Relaxed structures from a DFT study of these cases:
- the reaction Zn* + NH3(g) → Zn(NH3)* at a top Zn atom (originally bonded to 5 F) on ZnF2(110)
- the reaction Zn* + 2 F* + NH3(g) → Zn vacancy + ZnF2(NH3)(g) at a top Zn atom (originally bonded to 5 F) on ZnF2(110)
- the vacancy left by removing a top Zn atom (originally bonded to 5 F) and 2 F on ZnF2(110)
- the etch reaction ZnF2(s) + NH3(g) → ZnF2(NH3)(g) of bulk ZnF2 (P42/mnm)
- a top Zn atom (originally bonded to 5 F) carrying 1 NH3 on ZnF2(110)
- the reaction Zn(NH3)* + 2 F* → Zn vacancy + ZnF2(NH3)(g) at a top Zn atom (originally bonded to 5 F) on ZnF2(110)
- the reaction Zn* + 2 F* → Zn vacancy + ZnF2(g) at a top Zn atom (originally bonded to 5 F) on ZnF2(110)

They can include metastable forms and reference structures, such as a clean host or a free molecule. Learned potentials proposed many of the starting structures, and made any amorphous part.

A slab (96 F, 3 H, 1 N and 48 Zn atoms), relaxed in r2SCAN+rVV10 with the first 40 atoms held:
148
Lattice="13.2354 0 0 6.6177 12.4841 0 0 0 30" pbc="T T F"
F 0.038 0 6
F 6.654 0 6
F 6.655 3.121 6
F 13.273 3.121 6
F 6.655 6.242 6
F 13.272 6.242 6
F 6.656 9.364 6
F 13.272 9.363 6
F 4.474 1.561 6.997
F 11.092 1.561 6.997
F 4.474 4.682 6.997
F 11.091 4.682 6.997
F 4.474 7.803 6.997
F 11.091 7.803 6.997
F 11.091 10.924 6.997
F 17.709 10.924 6.997
Zn 6.56 1.561 7.133
Zn 13.178 1.561 7.133
Zn 6.56 4.682 7.133
Zn 13.178 4.682 7.133
Zn 6.56 7.803 7.133
Zn 13.178 7.803 7.133
Zn 6.56 10.924 7.133
Zn 13.178 10.924 7.133
F 2.024 1.561 7.246
F 8.642 1.561 7.245
F 8.642 4.682 7.246
F 15.259 4.682 7.246
F 8.642 7.803 7.246
F 15.259 7.803 7.245
F 8.642 10.924 7.246
F 15.259 10.924 7.246
Zn 3.267 0 7.312
Zn 9.885 0 7.311
Zn 3.267 3.121 7.311
Zn 9.884 3.121 7.311
Zn 9.884 6.242 7.312
Zn 16.502 6.242 7.311
Zn 9.884 9.363 7.312
Zn 16.502 9.363 7.311
F 13.076 0.003 8.558
F 6.464 3.124 8.56
F 13.081 3.125 8.559
F 6.463 6.243 8.562
F 13.079 6.243 8.561
F 6.464 9.361 8.56
F 13.081 9.36 8.559
F 13.075 12.482 8.558
F 3.415 0.01 9.258
F 3.404 3.122 9.265
F 10.028 3.151 9.263
F 3.404 6.242 9.265
F 10.018 6.243 9.289
F 10.028 9.334 9.263
F 16.639 9.363 9.265
F 16.65 12.475 9.258
F 1.328 1.56 10.431
F 7.936 1.554 10.419
F 14.561 4.683 10.443
F 14.561 7.802 10.443
F 7.936 10.931 10.419
F 14.563 10.925 10.431
Zn 9.928 1.558 10.515
F 7.94 4.69 10.468
F 7.94 7.796 10.468
Zn 9.928 10.926 10.516
Zn 0.001 0.002 10.561
Zn 6.619 -0.001 10.561
Zn 3.312 1.566 10.563
Zn 6.625 3.12 10.559
Zn 13.238 3.119 10.554
Zn 3.312 4.682 10.555
Zn 9.929 4.706 10.617
Zn 6.614 6.242 10.563
Zn 13.237 6.243 10.557
Zn 9.929 7.779 10.617
Zn 16.547 7.803 10.555
Zn 6.625 9.365 10.559
Zn 13.238 9.366 10.554
Zn 16.548 10.919 10.563
F 5.297 1.56 10.678
F 11.918 1.56 10.674
F 5.296 4.677 10.673
F 11.923 4.684 10.698
F 5.296 7.808 10.673
F 11.923 7.801 10.699
F 11.918 10.925 10.674
F 18.533 10.925 10.678
F 3.212 0 11.841
F 9.83 0.001 11.84
F 9.808 3.084 11.811
F 9.808 9.401 11.812
F 3.223 3.13 11.862
F 16.465 6.242 11.856
F 16.458 9.355 11.862
F 9.844 6.243 11.957
F 0.165 0 12.564
F 6.783 0.001 12.564
F 6.747 3.104 12.56
F 13.436 3.093 12.552
F 6.714 6.242 12.569
F 13.442 6.242 12.565
F 6.747 9.381 12.561
F 13.436 9.392 12.552
Zn 9.985 3.08 13.749
F 11.258 4.584 13.743
F 11.258 7.899 13.743
Zn 9.985 9.404 13.749
Zn 3.354 0.021 13.79
Zn 3.36 3.135 13.813
Zn 3.356 6.242 13.804
Zn 16.596 9.35 13.812
Zn 16.589 12.464 13.79
F 11.229 1.527 13.87
F 4.601 1.571 13.882
F 4.601 4.692 13.93
Zn 13.289 4.669 13.939
F 4.601 7.793 13.93
Zn 13.289 7.816 13.938
F 17.836 10.914 13.884
F 11.229 10.957 13.868
Zn 6.684 1.559 13.991
Zn 13.303 1.56 13.994
F 8.751 4.584 14.049
Zn 6.698 4.676 13.981
Zn 9.99 6.242 13.978
Zn 6.698 7.81 13.981
Zn 6.684 10.926 13.992
Zn 13.303 10.924 13.994
F 8.769 1.531 14.122
F 2.151 1.579 14.137
F 15.371 4.693 14.13
F 15.371 7.792 14.13
F 8.751 7.9 14.05
F 15.386 10.905 14.136
F 8.77 10.953 14.123
F 6.597 -0.001 15.134
F 13.219 0.002 15.134
F 6.584 3.119 15.134
F 13.205 3.135 15.126
F 6.711 6.242 15.132
F 13.114 6.243 15.119
F 13.204 9.35 15.126
F 6.584 9.366 15.134
N 10.385 6.24 15.969
H 11.405 6.253 16.045
H 10.032 5.417 16.445
H 10.008 7.047 16.453

A slab (96 F, 3 H, 1 N and 48 Zn atoms), relaxed in r2SCAN+rVV10 with the first 40 atoms held:
148
Lattice="13.2354 0 0 6.6177 12.4841 0 0 0 30" pbc="T T F"
F 0.038 0 6
F 6.654 0 6
F 6.655 3.121 6
F 13.273 3.121 6
F 6.655 6.242 6
F 13.272 6.242 6
F 6.656 9.364 6
F 13.272 9.363 6
F 4.474 1.561 6.997
F 11.092 1.561 6.997
F 4.474 4.682 6.997
F 11.091 4.682 6.997
F 4.474 7.803 6.997
F 11.091 7.803 6.997
F 11.091 10.924 6.997
F 17.709 10.924 6.997
Zn 6.56 1.561 7.133
Zn 13.178 1.561 7.133
Zn 6.56 4.682 7.133
Zn 13.178 4.682 7.133
Zn 6.56 7.803 7.133
Zn 13.178 7.803 7.133
Zn 6.56 10.924 7.133
Zn 13.178 10.924 7.133
F 2.024 1.561 7.246
F 8.642 1.561 7.245
F 8.642 4.682 7.246
F 15.259 4.682 7.246
F 8.642 7.803 7.246
F 15.259 7.803 7.245
F 8.642 10.924 7.246
F 15.259 10.924 7.246
Zn 3.267 0 7.312
Zn 9.885 0 7.311
Zn 3.267 3.121 7.311
Zn 9.884 3.121 7.311
Zn 9.884 6.242 7.312
Zn 16.502 6.242 7.311
Zn 9.884 9.363 7.312
Zn 16.502 9.363 7.311
F 6.466 -0.001 8.558
F 13.083 0.002 8.558
F 6.469 3.126 8.56
F 13.084 3.124 8.56
F 6.469 6.243 8.563
F 13.083 6.242 8.563
F 6.469 9.359 8.561
F 13.084 9.361 8.56
F 3.398 0.013 9.259
F 3.392 3.122 9.266
F 10.009 3.151 9.262
F 3.393 6.242 9.265
F 9.995 6.242 9.288
F 10.009 9.334 9.262
F 16.627 9.363 9.266
F 16.633 12.472 9.258
F 7.931 1.556 10.437
F 7.931 10.929 10.438
F 1.321 1.565 10.453
Zn 9.925 1.555 10.513
F 7.929 4.69 10.501
F 14.554 4.682 10.456
F 7.929 7.794 10.502
F 14.554 7.803 10.456
Zn 9.925 10.929 10.513
F 14.556 10.92 10.453
Zn 6.615 -0.001 10.563
Zn 13.232 0.001 10.563
Zn 3.305 1.569 10.566
Zn 6.612 3.117 10.558
Zn 13.226 3.121 10.56
Zn 3.302 4.682 10.557
Zn 9.92 4.705 10.617
Zn 6.601 6.242 10.564
Zn 13.228 6.242 10.565
Zn 9.92 7.779 10.617
Zn 16.538 7.802 10.557
Zn 6.612 9.368 10.558
Zn 13.226 9.363 10.56
Zn 16.539 10.915 10.566
F 5.288 1.555 10.66
F 11.913 1.557 10.657
F 5.287 4.677 10.658
F 11.913 4.684 10.683
F 5.286 7.808 10.658
F 11.913 7.8 10.683
F 11.913 10.928 10.657
F 18.523 10.93 10.659
F 3.22 0.001 11.844
F 9.837 -0.001 11.843
F 9.841 3.079 11.808
F 9.842 9.405 11.809
F 3.235 3.133 11.869
F 16.471 6.242 11.861
F 16.47 9.352 11.869
F 9.874 6.242 11.955
F 0.135 0.001 12.567
F 6.753 0 12.567
F 6.688 3.089 12.56
F 13.386 3.106 12.563
F 6.643 6.242 12.58
F 13.405 6.242 12.569
F 6.687 9.396 12.56
F 13.386 9.378 12.563
Zn 9.97 3.073 13.748
Zn 9.971 9.412 13.749
Zn 3.341 0.024 13.794
Zn 3.351 3.138 13.821
F 11.221 4.597 13.837
Zn 3.328 6.242 13.81
F 11.22 7.888 13.838
Zn 16.587 9.346 13.821
Zn 16.576 12.459 13.793
F 11.212 1.524 13.892
F 4.586 1.576 13.921
F 8.709 4.562 13.936
F 8.71 7.922 13.935
F 17.821 10.908 13.921
F 11.212 10.961 13.894
Zn 6.669 1.561 14.002
Zn 13.288 1.559 13.995
F 4.591 4.704 13.976
Zn 6.678 4.673 13.966
Zn 13.264 4.675 13.976
Zn 9.986 6.242 13.974
F 4.591 7.78 13.976
Zn 6.678 7.813 13.965
Zn 13.265 7.809 13.976
Zn 6.668 10.924 14.001
Zn 13.288 10.925 13.995
F 8.75 1.526 14.11
F 2.134 1.58 14.114
F 15.357 4.687 14.121
F 15.357 7.797 14.121
F 15.37 10.904 14.114
F 8.75 10.958 14.108
F 6.596 0 15.14
F 13.213 0 15.14
F 6.593 3.13 15.141
F 13.211 3.121 15.138
F 13.104 6.242 15.121
F 6.592 9.355 15.141
F 13.212 9.363 15.138
F 6.815 6.243 15.151
N 9.708 6.241 15.983
H 8.693 6.254 16.107
H 10.08 5.418 16.444
H 10.105 7.048 16.45

A molecule (2 F, 3 H, 1 N and 1 Zn atoms), relaxed in r2SCAN+rVV10:
7
pbc="F F F"
Zn -0.83 -0.911 -0.27
F -0.404 -1.214 -1.956
F -1.736 -1.158 1.221
N 0.56 0.623 0.199
H 0.106 1.499 0.43
H 1.153 0.779 -0.609
H 1.152 0.382 0.985
